Relaxed surfaces of Pt5ZnAs (P4/mmm)

Miller indices refer to the conventional cell with roughly a = 3.9 Å, c = 7.1 Å. A slab's termination, or an adsorbate's site, needn't be the most stable one. Unless it was free, the lattice is the bulk crystal's, which may come from another functional.

A (111) slab (8 As, 40 Pt and 8 Zn atoms), relaxed in r2SCAN+rVV10:
56
Lattice="8.1035 0 0 -3.7694 10.3909 0 0 0 24.5206" pbc="T T F"
As 2.993 1.103 7.164
Pt 0.761 1.742 7.922
Pt -2.017 9.54 7.945
Pt -0.369 4.331 7.967
Pt -1.215 6.781 7.977
Zn 5.186 4.807 8.437
Pt 4.34 7.485 8.41
Zn 3.447 10.053 8.393
Pt 6.203 2.188 8.486
Pt 4.511 0.15 8.831
Pt 3.572 2.763 8.878
Pt 1.816 7.939 9.018
Pt 2.716 5.464 9.059
As 1.269 3.529 9.567
As -0.529 8.471 9.575
Pt -0.091 1.452 10.459
Pt -1.12 3.989 10.513
Pt -2.118 6.588 10.497
Pt -2.968 9.174 10.452
Zn 5.251 1.906 10.937
Pt 2.461 9.779 10.918
Zn 3.41 7.113 11.047
Pt 4.335 4.452 11.057
Pt 2.57 2.402 11.468
Pt -0.214 10.178 11.457
Pt 1.671 5.011 11.576
Pt 0.776 7.62 11.559
As 1.236 0.404 12.253
As -0.671 5.68 12.267
Pt 6.997 1.073 12.944
Pt 4.123 8.855 12.962
Pt 6.098 3.682 13.052
Pt 5.113 6.297 13.064
Pt 4.333 1.632 13.464
Zn 1.488 9.362 13.474
Zn 3.417 4.178 13.583
Pt 2.438 6.696 13.602
Pt 1.684 2.095 14.008
Pt -1.087 9.887 14.024
Pt 0.656 4.632 14.061
Pt -0.236 7.301 14.069
As -2.676 8.004 14.946
As -0.704 2.555 14.953
Pt 5.953 0.62 15.461
Pt 3.083 8.536 15.503
Pt 5.096 3.321 15.643
Pt 4.157 5.934 15.689
Pt 2.465 3.896 16.035
Zn 3.483 1.277 16.084
Zn 1.452 6.422 16.128
Pt 0.559 8.99 16.111
Pt -1.989 9.693 16.543
Pt 0.934 1.753 16.553
Pt -0.196 4.342 16.598
Pt -1.188 6.935 16.576
As 5.675 4.981 17.356

A (113) slab (12 As, 60 Pt and 12 Zn atoms), relaxed in r2SCAN+rVV10:
84
Lattice="11.0535 0 0 2.7634 10.9142 0 0 0 25.0042" pbc="T T F"
As 11.071 2.671 7.094
Pt 6.87 4.56 7.643
Pt 9.581 4.552 7.649
Pt 1.467 4.58 7.669
Pt 4.167 4.589 7.658
Pt 2.786 6.834 8.043
Zn 11.052 6.769 8.045
Zn 5.522 6.843 8.103
Pt 8.257 6.783 8.071
Pt 9.699 8.985 8.626
As 8.214 0.219 8.726
Pt 12.399 9.028 8.667
Pt 4.191 9.088 8.706
Pt 6.868 9.056 8.681
As 2.821 0.261 8.778
Pt 9.667 2.211 9.095
Pt 1.383 2.253 9.14
Pt 4.172 2.338 9.207
Pt 6.888 2.315 9.19
Pt 11.028 4.492 9.945
Zn 2.776 4.589 9.939
Pt 5.539 4.574 9.93
Zn 8.275 4.577 9.934
Pt 9.666 6.868 10.443
Pt 12.437 6.862 10.42
Pt 4.132 6.92 10.478
Pt 6.919 6.922 10.5
As 2.75 9.042 10.675
As 8.31 9.051 10.65
Pt 1.391 0.208 10.933
Pt 4.148 0.22 10.939
Pt 6.917 0.211 10.911
Pt 9.644 0.181 10.88
Pt 2.757 2.483 11.645
Zn 5.536 2.482 11.639
Pt 8.321 2.473 11.624
Zn 11.05 2.454 11.612
Pt 1.377 4.81 12.263
Pt 4.154 4.792 12.257
Pt 6.905 4.784 12.268
Pt 9.671 4.811 12.283
As 5.516 6.909 12.529
As 11.065 6.943 12.475
Pt 4.15 9.042 12.741
Pt 6.91 9.04 12.721
Pt 9.675 9.068 12.736
Pt 12.426 9.06 12.747
Zn 2.767 0.483 13.392
Pt 5.496 0.465 13.38
Zn 8.281 0.456 13.365
Pt 11.06 0.455 13.359
Pt 1.372 2.73 14.071
Pt 6.9 2.727 14.093
Pt 9.669 2.717 14.066
Pt 4.173 2.756 14.125
As 2.777 4.81 14.329
As 8.27 4.801 14.354
Pt 9.661 6.929 14.504
Pt 12.449 6.932 14.527
Pt 4.144 6.99 14.584
Pt 6.914 6.983 14.562
Zn 2.75 9.263 15.065
Zn 8.305 9.275 15.07
Pt 11.042 9.278 15.075
Pt 5.552 9.36 15.059
Pt 6.928 0.622 15.814
Pt 9.645 0.599 15.797
Pt 1.381 0.684 15.864
Pt 4.149 0.726 15.909
As 10.996 2.676 16.226
As 5.603 2.719 16.278
Pt 1.336 4.764 16.298
Pt 4.182 4.823 16.337
Pt 9.712 4.796 16.324
Pt 6.882 4.866 16.378
Zn 11.059 7.008 16.901
Pt 8.323 7.068 16.934
Pt 2.741 7.018 16.961
Zn 5.529 7.082 16.959
Pt 4.059 9.271 17.336
Pt 12.414 9.262 17.346
Pt 6.999 9.3 17.356
Pt 9.71 9.291 17.362
As 2.745 0.267 17.91

A (223) slab (9 As, 45 Pt and 9 Zn atoms), relaxed in r2SCAN+rVV10 with the first 21 atoms held:
63
Lattice="5.5268 0 0 2.7634 16.4408 0 0 0 24.5665" pbc="T T F"
Pt 1.382 7.127 10.69
Pt 4.145 7.127 10.69
Pt 2.763 4.737 10.894
Zn 5.527 4.737 10.894
Pt 1.382 2.347 11.099
Pt 4.145 2.347 11.099
As 5.527 0.278 11.491
Pt 4.145 14.65 11.883
Pt 6.908 14.65 11.883
Zn 2.763 12.261 12.087
Pt 5.527 12.261 12.087
Pt 4.145 9.871 12.292
Pt 6.908 9.871 12.292
As 2.763 7.802 12.684
Pt 1.382 5.733 13.076
Pt 4.145 5.733 13.076
Zn 2.763 3.343 13.28
Pt 5.527 3.343 13.28
Pt 1.382 0.954 13.485
Pt 4.145 0.954 13.485
As 5.527 15.326 13.877
Pt 1.308 0.847 7.246
Pt 4.218 0.847 7.246
Zn 2.763 14.972 7.331
Pt 5.527 15.006 7.372
Pt 4.183 12.732 7.604
Pt 6.87 12.732 7.604
As 2.763 10.594 7.801
Pt 4.114 8.556 8.359
Pt 6.94 8.556 8.359
Zn 2.763 6.182 8.485
Pt 5.527 6.186 8.492
Pt 1.323 3.861 8.741
Pt 4.204 3.861 8.741
As 2.763 1.857 8.948
Pt 4.162 16.063 9.588
Pt 6.892 16.063 9.588
Zn 5.527 13.655 9.748
Pt 2.763 13.645 9.751
Pt 4.129 11.227 9.886
Pt 6.925 11.227 9.886
As 5.527 9.216 10.273
Pt 4.133 13.303 14.286
Pt 6.92 13.303 14.286
Pt 2.763 10.888 14.43
Zn 5.527 10.897 14.43
Pt 4.155 8.47 14.61
Pt 6.899 8.47 14.61
As 5.527 6.331 15.107
Pt 1.382 4.232 15.522
Pt 4.145 4.232 15.522
Pt 2.763 1.902 15.665
Zn 5.527 1.884 15.684
Pt 4.119 15.978 15.811
Pt 6.935 15.978 15.811
As 2.763 13.944 16.375
Pt 4.178 11.835 16.591
Pt 6.876 11.835 16.591
Zn 2.763 9.509 16.809
Pt 5.527 9.55 16.752
Pt 1.389 7.186 16.991
Pt 4.138 7.186 16.991
As 2.763 5.191 17.299

A (213) slab (16 As, 80 Pt and 16 Zn atoms), relaxed in r2SCAN+rVV10:
112
Lattice="8.9966 0 0 3.3952 17.1442 0 0 0 25.4667" pbc="T T F"
Pt 5.683 15.612 7.442
Pt 3.413 16.855 7.4
Pt 3.771 7.16 7.6
As 6.042 5.903 7.746
As 7.883 14.418 7.733
Zn 1.521 5.835 7.882
Pt 8.186 7.108 7.903
Zn 3.323 14.32 7.895
Pt 9.981 15.802 7.855
Pt 3.927 4.519 8.2
Pt 5.666 13.038 8.267
Pt 9.99 13.168 8.342
Pt 8.212 4.508 8.361
Pt 1.63 3.25 8.471
Pt 3.357 11.744 8.562
Pt 3.968 1.992 8.869
Pt 5.704 10.498 8.86
As 6.109 0.764 8.991
Pt 8.341 1.818 8.964
As 7.865 9.227 8.995
Zn 1.79 0.574 9.123
Pt 9.989 10.484 9.062
Zn 3.393 9.186 9.205
Pt 7.53 16.358 9.33
Pt 5.759 7.786 9.417
Pt 10.153 7.838 9.595
Pt 11.668 16.385 9.894
Pt 5.141 15.111 10.027
Pt 5.851 5.061 10.09
Pt 3.439 6.408 10.101
Pt 7.54 13.688 10.137
Pt 9.987 5.123 10.442
Pt 2.782 13.661 10.455
As 7.892 3.666 10.61
As 9.604 12.374 10.601
Zn 3.381 3.789 10.711
Zn 5.099 12.305 10.735
Pt 7.527 10.98 10.832
Pt 5.731 2.421 10.91
Pt 1.118 2.403 11.02
Pt 2.711 11.009 11.185
Pt 3.434 0.934 11.439
Pt 7.534 8.324 11.409
Pt 5.111 9.643 11.417
Pt 9.28 16.885 11.355
As 9.588 7.049 11.936
Pt 2.722 8.353 11.863
Pt 4.392 16.944 11.923
Zn 5.135 7.027 12.04
Zn 6.839 15.55 12.024
As 11.294 15.468 12.107
Pt 7.501 5.651 12.17
Pt 9.144 14.254 12.277
Pt 4.47 14.263 12.508
Pt 2.648 5.701 12.574
Pt 5.08 4.415 12.722
Pt 6.803 12.829 12.745
Pt 9.235 11.544 12.892
Pt 7.413 2.982 12.959
Pt 2.739 2.991 13.19
Pt 4.382 11.593 13.297
Zn 5.044 1.695 13.442
As 0.589 1.777 13.36
Zn 6.749 10.218 13.426
Pt 7.491 0.301 13.544
As 2.295 10.196 13.53
Pt 9.161 8.892 13.604
Pt 8.449 16.311 14.027
Pt 2.603 0.36 14.111
Pt 6.772 7.602 14.05
Pt 4.349 8.92 14.058
Pt 9.172 6.236 14.281
Pt 10.765 14.842 14.447
Pt 4.357 6.265 14.635
Pt 6.152 14.824 14.556
Zn 6.785 4.94 14.731
Zn 8.502 13.456 14.756
As 2.279 4.871 14.866
As 3.991 13.579 14.857
Pt 9.102 3.584 15.012
Pt 10.892 12.122 15.025
Pt 4.343 3.557 15.33
Pt 6.743 2.134 15.44
Pt 8.444 10.837 15.366
Pt 6.032 12.184 15.377
Pt 0.215 0.86 15.573
Pt 10.727 9.406 15.872
Pt 6.124 9.458 16.05
Pt 4.354 0.887 16.137
Zn 8.49 8.058 16.262
Zn 10.093 16.671 16.343
Pt 1.894 6.761 16.405
As 4.018 8.017 16.472
Pt 3.542 15.427 16.503
As 5.775 16.481 16.476
Pt 6.179 6.747 16.607
Pt 7.915 15.253 16.598
Pt 8.526 5.501 16.905
Pt 10.253 13.995 16.995
Pt 1.893 4.077 17.124
Pt 3.671 12.736 17.105
Pt 6.217 4.207 17.199
Pt 7.956 12.726 17.267
Pt 1.902 1.443 17.612
Zn 8.56 2.925 17.572
Pt 3.697 10.137 17.564
Zn 10.362 11.41 17.584
As 4 2.827 17.733
As 5.841 11.342 17.721
Pt 8.112 10.085 17.866
Pt 6.201 1.632 18.025
Pt 8.47 0.39 18.067

A (212) slab (14 As, 70 Pt and 14 Zn atoms), relaxed in r2SCAN+rVV10:
98
Lattice="8.7386 0 0 3.4954 15.8255 0 0 0 25.3599" pbc="T T F"
Pt 4.474 11.733 7.306
Zn 6.217 9.833 7.386
Pt 7.786 7.719 7.464
As 5.249 14.171 7.86
As 3.608 6.302 8.031
Pt 8.752 10.185 8.028
Pt 7.051 12.266 8.02
Pt 5.356 4.476 8.103
Pt 10.51 8.036 8.115
Pt 7.128 2.382 8.21
Pt 8.761 0.166 8.288
Pt 7.891 4.845 8.694
Pt 4.354 8.563 8.72
Zn 2.574 10.566 8.665
Pt 9.545 12.607 8.738
Zn 0.946 2.656 8.813
Pt 2.609 0.509 8.923
Pt 1.819 5.152 9.349
As 10.344 14.883 9.286
Pt 3.5 3.038 9.446
Pt 3.474 13.166 9.39
As 8.787 6.963 9.513
Pt 5.273 0.937 9.634
Pt 6.975 8.834 9.738
Pt 5.274 11.036 9.733
Pt 6.097 13.669 10.159
Pt 4.355 5.556 10.315
Zn 6.158 3.462 10.426
Zn 7.882 11.336 10.388
Pt 7.853 1.295 10.531
Pt 9.623 9.225 10.465
Pt 6.993 5.99 11.049
As 5.187 7.792 11.009
Pt 8.722 13.917 11.024
Pt 10.543 11.779 11.141
As 7.045 15.77 11.139
Pt 8.789 3.851 11.167
Pt 3.517 9.625 11.23
Pt 1.791 1.76 11.272
Pt 11.322 14.383 11.661
Pt 9.607 6.383 11.783
Zn 2.616 4.25 11.904
Zn 4.334 12.222 11.884
Pt 4.39 2.202 11.969
Pt 6.119 9.931 12.07
Pt 5.227 14.684 12.527
Pt 3.479 6.761 12.577
Pt 6.927 12.502 12.562
As 8.739 0.676 12.68
As 10.486 8.589 12.68
Pt 7.007 2.493 12.833
Pt 5.307 4.675 12.798
Pt 8.755 10.417 12.782
Pt 6.115 7.247 13.29
Pt 7.844 14.975 13.391
Zn 7.9 4.956 13.476
Zn 9.618 12.927 13.456
Pt 2.627 10.795 13.577
Pt 0.912 2.794 13.699
Pt 8.717 7.553 14.13
Pt 10.443 15.417 14.088
As 5.189 1.408 14.221
Pt 1.691 5.398 14.219
Pt 3.445 13.326 14.193
Pt 3.512 3.26 14.336
Pt 5.241 11.188 14.311
As 7.047 9.385 14.351
Pt 0.886 0.057 14.829
Pt 2.611 7.953 14.895
Zn 6.076 13.715 14.934
Zn 4.352 5.842 14.972
Pt 7.879 11.621 15.045
Pt 6.137 3.508 15.201
Pt 6.96 6.141 15.627
Pt 5.259 8.343 15.622
Pt 3.466 0.415 15.726
As 3.447 10.214 15.847
Pt 8.734 14.139 15.914
Pt 8.76 4.012 15.97
Pt 10.415 12.026 16.011
As 1.89 2.294 16.074
Pt 6.129 0.842 16.437
Zn 11.288 14.521 16.547
Pt 2.689 4.571 16.622
Pt 7.88 8.614 16.64
Zn 9.66 6.611 16.695
Pt 4.343 12.332 16.666
Pt 8.717 1.186 17.072
Pt 5.106 14.795 17.15
Pt 10.463 9.141 17.245
Pt 5.183 4.912 17.34
Pt 3.482 6.993 17.332
As 8.626 10.875 17.329
Pt 6.878 12.701 17.256
As 6.985 3.007 17.5
Pt 4.448 9.458 17.896
Zn 6.017 7.344 17.974
Pt 7.76 5.444 18.054

A (113) slab (6 As, 30 Pt and 6 Zn atoms), relaxed in r2SCAN+rVV10 with the first 17 atoms held:
42
Lattice="5.5268 0 0 2.7634 10.9142 0 0 0 24.6961" pbc="T T F"
Pt 4.145 6.942 10.397
Pt 6.908 6.942 10.397
As 2.763 9.025 10.705
Pt 1.382 0.194 11.013
Pt 4.145 0.194 11.013
Pt 2.763 2.518 11.603
Zn 5.527 2.518 11.603
Pt 1.382 4.843 12.194
Pt 4.145 4.843 12.194
As 5.527 6.926 12.502
Pt 4.145 9.009 12.81
Pt 6.908 9.009 12.81
Zn 2.763 0.419 13.401
Pt 5.527 0.419 13.401
Pt 1.382 2.744 13.991
Pt 4.145 2.744 13.991
As 2.763 4.827 14.299
As 5.527 2.684 7.112
Pt 1.444 4.612 7.632
Pt 4.083 4.611 7.633
Zn 5.527 6.846 7.997
Pt 2.764 6.891 7.982
Pt 4.18 9.089 8.678
Pt 6.875 9.089 8.677
As 2.764 0.236 8.844
Pt 1.378 2.263 9.153
Pt 4.15 2.263 9.153
Zn 2.764 4.611 9.901
Pt 5.527 4.569 9.893
Pt 4.14 6.933 14.555
Pt 6.912 6.933 14.555
Zn 2.763 9.266 15.139
Pt 5.527 9.292 15.127
Pt 1.411 0.658 15.804
Pt 4.116 0.659 15.805
As 5.527 2.7 16.151
Pt 1.352 4.824 16.335
Pt 4.175 4.824 16.334
Pt 2.763 7.088 16.943
Zn 5.527 7.054 16.948
Pt 4.146 9.321 17.38
Pt 6.908 9.321 17.38

A (100) slab (8 As, 40 Pt and 8 Zn atoms), relaxed in r2SCAN+rVV10:
56
Lattice="3.908 0 0 0 14.1977 0 0 0 29.852" pbc="T T F"
Zn 1.954 7.099 7.066
Pt 0 5.536 7.259
Pt 0 8.662 7.259
As 0 3.491 8.767
As 0 10.706 8.767
Pt 1.954 1.964 9.135
Pt 1.954 5.076 9.12
Pt 1.954 9.122 9.12
Pt 1.954 12.234 9.135
Pt 0 0 9.287
Pt 0 7.099 9.398
Zn 1.954 0 11.043
Pt 0 2.092 11.03
Pt 0 4.938 11.006
Pt 0 9.26 11.006
Pt 0 12.106 11.03
Zn 1.954 7.099 11.089
Pt 0 0 12.885
Pt 0 7.099 12.873
Pt 1.954 1.96 12.95
Pt 1.954 5.14 12.965
Pt 1.954 9.057 12.965
Pt 1.954 12.238 12.95
As 0 3.55 13.072
As 0 10.647 13.072
Zn 1.954 0 14.931
Pt 0 1.862 14.918
Pt 0 5.237 14.934
Zn 1.954 7.099 14.921
Pt 0 8.961 14.934
Pt 0 12.336 14.918
As 0 3.548 16.78
As 0 10.649 16.78
Pt 1.954 1.958 16.887
Pt 1.954 5.139 16.902
Pt 1.954 9.059 16.902
Pt 1.954 12.239 16.887
Pt 0 0 16.979
Pt 0 7.099 16.967
Zn 1.954 0 18.763
Pt 0 2.161 18.846
Pt 0 5.007 18.822
Zn 1.954 7.099 18.809
Pt 0 9.191 18.822
Pt 0 12.037 18.846
Pt 0 0 20.454
Pt 0 7.099 20.565
Pt 1.954 2.023 20.732
Pt 1.954 5.135 20.717
Pt 1.954 9.062 20.717
Pt 1.954 12.175 20.732
As 0 3.607 21.085
As 0 10.59 21.085
Pt 0 1.563 22.593
Pt 0 12.635 22.593
Zn 1.954 0 22.786

A (215) slab (10 As, 50 Pt and 10 Zn atoms), relaxed in r2SCAN+rVV10 with the first 28 atoms held:
70
Lattice="8.7386 0 0 0 11.2586 0 0 0 25.5285" pbc="T T F"
Pt 0.874 6.903 10.705
As 0 4.545 10.836
Zn 4.369 10.174 10.836
Pt 7.865 2.186 10.967
Pt 3.495 7.581 11.256
Pt 6.991 10.852 11.387
Pt 1.748 2.865 11.518
Pt 6.117 8.259 11.807
Zn 0.874 0.272 11.938
As 5.243 5.901 11.938
Pt 4.369 3.543 12.069
Pt 0 8.938 12.358
Pt 3.495 0.95 12.489
Pt 6.991 4.221 12.62
Pt 2.622 9.616 12.909
Zn 6.117 1.628 13.04
As 1.748 7.258 13.04
Pt 0.874 4.899 13.171
Pt 5.243 10.294 13.46
Pt 0 2.307 13.591
Pt 3.495 5.578 13.722
Pt 7.865 10.972 14.011
Zn 2.622 2.985 14.142
As 6.991 8.614 14.142
Pt 6.117 6.256 14.273
Pt 1.748 0.392 14.562
Pt 5.243 3.663 14.693
Pt 0 6.934 14.824
Pt 7.062 8.542 7.351
As 1.782 0.229 7.524
Zn 6.253 5.989 7.726
Pt 0.819 9.24 7.84
Pt 0.06 6.702 8.114
Pt 5.394 3.565 8.223
Pt 3.516 9.987 8.356
As 6.996 1.776 8.575
Pt 7.962 4.134 8.59
Zn 2.618 7.44 8.631
Pt 6.066 10.654 8.768
Pt 1.79 4.891 9.083
Pt 5.187 8.076 9.085
Pt 8.73 0.188 9.269
As 3.455 3.182 9.638
Pt 4.331 5.602 9.562
Pt 2.589 0.886 9.808
Zn 7.828 8.807 9.826
Pt 6.985 6.218 10.233
Pt 5.232 1.504 10.37
Pt 1.725 9.551 10.354
Pt 4.391 1.088 15.115
Zn 7.863 4.322 15.184
As 3.506 10.007 15.238
Pt 2.665 7.641 15.27
Pt 7.003 1.694 15.73
Pt 1.776 4.994 15.707
Pt 5.322 8.26 15.997
Pt 0.917 2.428 16.227
As 0.046 0.079 16.413
Zn 4.48 5.692 16.435
Pt 7.901 8.977 16.456
Pt 3.509 3.141 16.776
Pt 7.015 6.368 16.915
Pt 1.696 9.616 16.983
Pt 6.249 3.82 17.252
Zn 0.83 7.135 17.403
Pt 4.329 10.355 17.449
As 5.159 1.463 17.462
Pt 0.029 4.554 17.662
Pt 3.413 7.738 17.841
Pt 2.553 5.251 18.179

A (111) slab (4 As, 20 Pt and 4 Zn atoms), relaxed in r2SCAN+rVV10 with the first 11 atoms held:
28
Lattice="5.5268 0 0 2.7634 7.6177 0 0 0 23.8093" pbc="T T F"
Pt 2.763 5.613 10.261
Zn 5.527 5.613 10.261
Pt 1.382 3.285 10.838
Pt 4.145 3.285 10.838
As 5.527 1.303 11.549
Pt 4.145 6.939 12.26
Pt 6.908 6.939 12.26
Zn 2.763 4.61 12.837
Pt 5.527 4.61 12.837
Pt 1.382 2.282 13.413
Pt 4.145 2.282 13.413
Pt 1.303 1.219 7.27
Pt 4.223 1.219 7.27
Zn 2.763 6.537 7.679
Pt 5.527 6.601 7.699
Pt 4.206 4.362 8.286
Pt 6.847 4.362 8.286
As 2.763 2.425 8.819
Pt 1.399 0.338 9.762
Pt 4.127 0.338 9.762
As 2.763 0.257 14.156
Pt 4.145 5.91 14.916
Pt 6.909 5.91 14.916
Pt 2.763 3.635 15.369
Zn 5.527 3.604 15.411
Pt 1.377 1.318 15.924
Pt 4.149 1.318 15.924
As 2.763 7.029 16.609

A (214) slab (9 As, 45 Pt and 9 Zn atoms), relaxed in r2SCAN+rVV10 with the first 23 atoms held:
63
Lattice="8.7386 0 0 3.4954 9.9632 0 0 0 25.0656" pbc="T T F"
Pt 6.991 5.348 10.484
Pt 7.865 1.244 10.846
As 8.739 3.603 10.976
Pt 10.486 8.584 10.976
Pt 9.612 5.961 11.107
Pt 1.748 1.857 11.468
Zn 4.369 9.197 11.599
Pt 3.495 6.574 11.729
Pt 4.369 2.471 12.091
As 5.243 4.829 12.222
Pt 6.991 9.81 12.222
Pt 6.117 7.187 12.352
Pt 6.991 3.084 12.714
Zn 6.117 0.46 12.844
Pt 8.739 7.8 12.975
Pt 9.612 3.697 13.336
Pt 8.739 1.074 13.467
As 10.486 6.055 13.467
Pt 11.36 8.413 13.597
Pt 3.495 4.31 13.959
Zn 2.622 1.687 14.089
Pt 5.243 9.027 14.22
Pt 6.117 4.923 14.582
Pt 4.418 7.364 7.263
As 5.31 9.839 7.25
Pt 3.577 4.879 7.399
Pt 2.645 2.208 7.515
Zn 6.164 5.456 7.878
Pt 7.004 8.092 7.897
Pt 5.285 2.91 8.042
As 6.963 1.15 8.419
Pt 9.517 8.702 8.421
Pt 8.693 6.131 8.456
Pt 7.822 3.498 8.637
Pt 3.457 9.399 8.891
Zn 2.513 6.762 9.005
Pt 1.671 4.148 9.169
Pt 2.573 0.021 9.629
As 3.483 2.353 9.739
Pt 5.179 7.361 9.796
Pt 4.33 4.704 9.952
Pt 5.239 0.653 10.204
Zn 7.86 7.962 10.408
Pt 5.267 2.263 14.66
As 6.943 7.306 14.712
Pt 7.893 9.606 14.88
Pt 8.733 5.541 15.115
Zn 7.876 2.913 15.249
Pt 7.023 0.257 15.51
Pt 2.647 6.124 15.834
Pt 0.96 0.974 16.081
Pt 1.846 3.566 16.06
As 3.605 8.588 16.125
Pt 5.181 6.728 16.427
Pt 3.497 1.565 16.646
Zn 4.375 4.144 16.577
Pt 7.763 7.397 16.989
Pt 6.138 2.218 17.233
Pt 6.924 4.783 17.156
As 8.671 9.783 17.273
Pt 10.333 8.004 17.385
Zn 9.488 5.493 17.606
Pt 8.668 2.881 17.698
